Relaxed crystal structures

LiCaGe (Pnma), relaxed in r2SCAN:
{"group": "Pnma", "cell": {"a": 7.226, "b": 4.498, "c": 7.931}, "sites": [["Li", "4c", 0.173, 0.25, 0.078], ["Ca", "4c", 0.0039, 0.25, 0.706], ["Ge", "4c", 0.2917, 0.25, 0.409]]}

NbPtGe (Pnma), relaxed in PBEsol:
{"group": "Pnma", "cell": {"a": 6.403, "b": 3.936, "c": 7.493}, "sites": [["Pt", "4c", 0.1532, 0.25, 0.0634], ["Nb", "4c", 0.029, 0.25, 0.6727], ["Ge", "4c", 0.2601, 0.25, 0.376]]}

TaPtGe (Pnma), relaxed in r2SCAN:
{"group": "Pnma", "cell": {"a": 6.528, "b": 3.848, "c": 7.63}, "sites": [["Pt", "4c", 0.1592, 0.25, 0.0731], ["Ta", "4c", 0.0232, 0.25, 0.6573], ["Ge", "4c", 0.2754, 0.25, 0.3742]]}

MoIrGe (Pnma), relaxed in r2SCAN:
{"group": "Pnma", "cell": {"a": 6.306, "b": 3.946, "c": 7.262}, "sites": [["Ir", "4c", 0.1463, 0.25, 0.0603], ["Mo", "4c", 0.027, 0.25, 0.675], ["Ge", "4c", 0.2574, 0.25, 0.377]]}
